Relaxed crystal structures

CaLu2S4 (Pnma), relaxed in r2SCAN:
{"group": "Pnma", "cell": {"a": 12.78, "b": 3.83, "c": 12.97}, "sites": [["Ca", "4c", 0.1308, 0.25, 0.084], ["Lu", "4c", 0.3524, 0.25, 0.2982], ["Lu", "4c", 0.3931, 0.25, 0.9181], ["S", "4c", 0.0315, 0.25, 0.8817], ["S", "4c", 0.2418, 0.25, 0.474], ["S", "4c", 0.2833, 0.25, 0.7392], ["S", "4c", 0.4664, 0.25, 0.1186]]}

SrLu2S4 (Pnma), relaxed in r2SCAN:
{"group": "Pnma", "cell": {"a": 12.952, "b": 3.897, "c": 13.181}, "sites": [["Sr", "4c", 0.1337, 0.25, 0.0852], ["Lu", "4c", 0.3492, 0.25, 0.2982], ["Lu", "4c", 0.3976, 0.25, 0.9159], ["S", "4c", 0.0371, 0.25, 0.8766], ["S", "4c", 0.2349, 0.25, 0.4683], ["S", "4c", 0.2834, 0.25, 0.7418], ["S", "4c", 0.4634, 0.25, 0.1176]]}

Lu2MgSe4 (Pnma), relaxed in r2SCAN:
{"group": "Pnma", "cell": {"a": 12.954, "b": 3.939, "c": 13.788}, "sites": [["Mg", "4c", 0.1127, 0.25, 0.0483], ["Lu", "4c", 0.3574, 0.25, 0.2984], ["Lu", "4c", 0.3854, 0.25, 0.9251], ["Se", "4c", 0.0108, 0.25, 0.8819], ["Se", "4c", 0.2581, 0.25, 0.4855], ["Se", "4c", 0.2777, 0.25, 0.7507], ["Se", "4c", 0.4703, 0.25, 0.1189]]}

Lu2MgS4 (Pnma), relaxed in r2SCAN:
{"group": "Pnma", "cell": {"a": 12.394, "b": 3.769, "c": 13.108}, "sites": [["Mg", "4c", 0.114, 0.25, 0.0519], ["Lu", "4c", 0.3599, 0.25, 0.2959], ["Lu", "4c", 0.3839, 0.25, 0.9241], ["S", "4c", 0.0119, 0.25, 0.8836], ["S", "4c", 0.2591, 0.25, 0.4836], ["S", "4c", 0.2758, 0.25, 0.7498], ["S", "4c", 0.4719, 0.25, 0.1176]]}

CaLu2Se4 (Pnma), relaxed in r2SCAN:
{"group": "Pnma", "cell": {"a": 13.33, "b": 3.989, "c": 13.59}, "sites": [["Ca", "4c", 0.1307, 0.25, 0.0859], ["Lu", "4c", 0.351, 0.25, 0.3006], ["Lu", "4c", 0.3934, 0.25, 0.9208], ["Se", "4c", 0.0318, 0.25, 0.8836], ["Se", "4c", 0.2419, 0.25, 0.4771], ["Se", "4c", 0.2851, 0.25, 0.7406], ["Se", "4c", 0.4661, 0.25, 0.1206]]}
